Relaxed structures: C2/m As2Te3(100) on Fm-3m PbS(100)

2 cells of As2Te3(100) on 5 of PbS(100), with [010] along [011]; the film is strained by +4.9% and +4.5% in the plane and −1.8% along its normal. The learned potential PET-MAD placed the film on the substrate, for up to three pairs of terminations. DFT then relaxed up to 6 Å on each side of the interface, with the rest of the substrate held and the rest of the film rigid, and the same atoms of each slab alone.

The interface (32 As, 40 Pb, 40 S and 48 Te atoms), relaxed in r2SCAN+rVV10:
160
Lattice="4.2033 0 0 0 21.0166 0 0 0 64.8" pbc="T T F"
S 0.006 0.008 6.797
Pb 2.106 2.104 6.751
S 0.006 4.211 6.797
Pb 2.106 6.307 6.751
S 0.006 8.414 6.797
Pb 2.106 10.511 6.751
S 0.006 12.618 6.797
Pb 2.106 14.714 6.751
S 0.006 16.821 6.797
Pb 2.106 18.917 6.751
S 2.107 2.099 9.528
S 2.107 6.302 9.528
S 2.107 10.505 9.528
S 2.107 14.709 9.528
S 2.107 18.912 9.528
Pb 0.003 4.201 9.572
Pb 0.003 8.404 9.572
Pb 0.003 12.607 9.572
Pb 0.003 16.811 9.572
Pb 0.003 21.014 9.572
S 0 0 12.681
Pb 2.102 2.102 12.681
S 0 4.203 12.681
Pb 2.102 6.305 12.681
S 0 8.407 12.681
Pb 2.102 10.508 12.681
S 0 12.61 12.681
Pb 2.102 14.712 12.681
S 0 16.813 12.681
Pb 2.102 18.915 12.681
Pb 0 0 15.653
S 2.102 2.102 15.653
Pb 0 4.203 15.653
S 2.102 6.305 15.653
Pb 0 8.407 15.653
S 2.102 10.508 15.653
Pb 0 12.61 15.653
S 2.102 14.712 15.653
Pb 0 16.813 15.653
S 2.102 18.915 15.653
S 0 0 18.625
Pb 2.102 2.102 18.625
S 0 4.203 18.625
Pb 2.102 6.305 18.625
S 0 8.407 18.625
Pb 2.102 10.508 18.625
S 0 12.61 18.625
Pb 2.102 14.712 18.625
S 0 16.813 18.625
Pb 2.102 18.915 18.625
Pb 0 0 21.597
S 2.102 2.102 21.597
Pb 0 4.203 21.597
S 2.102 6.305 21.597
Pb 0 8.407 21.597
S 2.102 10.508 21.597
Pb 0 12.61 21.597
S 2.102 14.712 21.597
Pb 0 16.813 21.597
S 2.102 18.915 21.597
S 0.003 0.007 24.54
Pb 2.101 2.12 24.64
Pb 2.102 6.318 24.705
Pb 2.103 10.511 24.683
S 0.004 12.615 24.674
Pb 2.102 14.711 24.7
Pb 2.1 18.9 24.654
S 0.003 4.207 24.756
S 0.004 8.41 24.752
S 0.003 16.823 24.771
Pb 4.19 -0.002 27.337
S 2.109 2.105 27.464
Pb 4.192 4.167 27.539
S 2.111 6.307 27.492
Pb 4.195 8.367 27.55
S 2.115 10.516 27.464
Pb 4.198 12.645 27.5
S 2.11 14.734 27.51
S 2.108 18.941 27.486
Pb 4.193 16.841 27.567
Te 0.042 10.808 30.407
Te 0.054 0.279 30.585
As 2.145 12.116 31.6
As 2.158 1.664 31.677
Te 2.148 7.501 31.729
Te 2.153 18.071 31.789
As 0.042 9.069 32.899
Te 0.049 4.213 32.998
Te 0.049 14.769 33.002
As 0.05 19.59 33.008
Te 2.148 10.937 33.92
Te 2.155 0.492 34.005
As 2.149 6.027 34.071
As 2.154 16.545 34.11
Te 0.047 7.61 35.21
As 0.05 2.912 35.282
As 0.051 13.44 35.264
Te 0.05 18.084 35.304
Te 2.152 4.185 36.545
Te 2.152 14.693 36.545
Te 2.146 10.264 37.512
Te 2.146 20.772 37.512
As 0.047 1.035 38.713
As 0.047 11.543 38.713
Te 0.05 6.782 38.883
Te 0.05 17.291 38.883
As 2.152 8.426 39.973
As 2.152 18.934 39.973
Te 2.146 3.486 40.209
Te 2.146 13.994 40.209
Te 0.05 10.319 41.022
Te 0.05 20.827 41.022
As 0.047 5.39 41.248
As 0.047 15.898 41.248
Te 2.151 7.032 42.331
Te 2.151 17.54 42.331
As 2.151 2.279 42.521
As 2.151 12.787 42.521
Te 0.051 3.564 43.715
Te 0.051 14.073 43.715
Te 0.044 9.643 44.682
Te 0.044 20.152 44.682
As 2.149 0.414 45.883
As 2.149 10.923 45.883
Te 2.151 6.162 46.053
Te 2.151 16.67 46.053
As 0.05 7.805 47.143
As 0.05 18.313 47.143
Te 0.045 2.865 47.379
Te 0.045 13.373 47.379
Te 2.152 9.698 48.191
Te 2.152 20.207 48.191
As 2.149 4.769 48.418
As 2.149 15.278 48.418
Te 0.049 6.411 49.5
Te 0.049 16.92 49.5
As 0.05 1.658 49.691
As 0.05 12.166 49.691
Te 2.152 2.944 50.884
Te 2.152 13.452 50.884
Te 2.146 9.023 51.851
Te 2.146 19.531 51.851
Te 0.037 5.562 53.147
As 0.047 10.302 53.052
Te 0.037 16.07 53.147
As 0.047 20.81 53.052
As 2.138 7.183 54.291
As 2.138 17.691 54.291
Te 2.144 2.281 54.512
Te 2.144 12.789 54.512
Te 0.039 9.013 55.34
Te 0.039 19.522 55.34
As 0.036 4.176 55.508
As 0.036 14.684 55.508
Te 2.147 5.763 56.646
Te 2.147 16.271 56.646
As 2.151 1.159 56.864
As 2.151 11.668 56.864
Te 0.047 2.454 58.042
Te 0.047 12.962 58.042

The strained slab of C2/m As2Te3(100) alone (32 As and 48 Te atoms), relaxed in r2SCAN+rVV10:
80
Lattice="4.2033 0 0 0 21.0166 0 0 0 40.96" pbc="T T F"
Te 0.057 0.242 6.67
Te 0.057 10.751 6.67
As 2.157 1.585 7.831
As 2.157 12.094 7.831
Te 2.159 7.512 8.049
Te 2.159 18.02 8.049
As 0.054 9.069 9.188
As 0.054 19.577 9.188
Te 0.059 4.25 9.281
Te 0.059 14.758 9.281
Te 2.159 0.459 10.177
Te 2.159 10.967 10.177
As 2.156 6.039 10.385
As 2.156 16.547 10.385
As 0.059 2.9 11.528
Te 0.056 7.627 11.518
As 0.059 13.408 11.528
Te 0.057 18.135 11.518
Te 2.16 4.148 12.82
Te 2.16 14.656 12.82
Te 2.154 10.227 13.787
Te 2.154 20.735 13.787
As 0.055 0.998 14.988
As 0.055 11.506 14.988
Te 0.058 6.745 15.158
Te 0.058 17.254 15.158
As 2.16 8.389 16.247
As 2.16 18.897 16.247
Te 2.154 3.449 16.483
Te 2.154 13.957 16.483
Te 0.058 10.282 17.296
Te 0.058 20.79 17.296
As 0.055 5.353 17.523
As 0.055 15.861 17.523
Te 2.158 6.995 18.605
Te 2.158 17.503 18.605
As 2.159 2.242 18.796
As 2.159 12.75 18.796
Te 0.059 3.527 19.989
Te 0.059 14.036 19.989
Te 0.052 9.607 20.956
Te 0.052 20.115 20.956
As 2.157 0.377 22.157
As 2.157 10.886 22.157
Te 2.159 6.125 22.327
Te 2.159 16.633 22.327
As 0.058 7.768 23.417
As 0.058 18.276 23.417
Te 0.052 2.828 23.653
Te 0.052 13.336 23.653
Te 2.16 9.661 24.465
Te 2.16 20.17 24.465
As 2.156 4.732 24.692
As 2.156 15.241 24.692
Te 0.057 6.374 25.775
Te 0.057 16.883 25.775
As 0.057 1.621 25.965
As 0.057 12.13 25.965
Te 2.16 2.907 27.159
Te 2.16 13.415 27.159
Te 2.154 8.986 28.125
Te 2.154 19.494 28.125
As 0.055 10.265 29.327
As 0.055 20.773 29.327
Te 0.045 5.525 29.421
Te 0.045 16.034 29.421
As 2.145 7.146 30.565
As 2.145 17.654 30.565
Te 2.152 2.244 30.786
Te 2.152 12.752 30.786
Te 0.046 8.976 31.615
Te 0.046 19.485 31.615
As 0.044 4.139 31.782
As 0.044 14.647 31.782
Te 2.154 5.726 32.92
Te 2.154 16.234 32.92
As 2.159 1.123 33.138
As 2.159 11.631 33.138
Te 0.055 2.417 34.316
Te 0.055 12.925 34.316
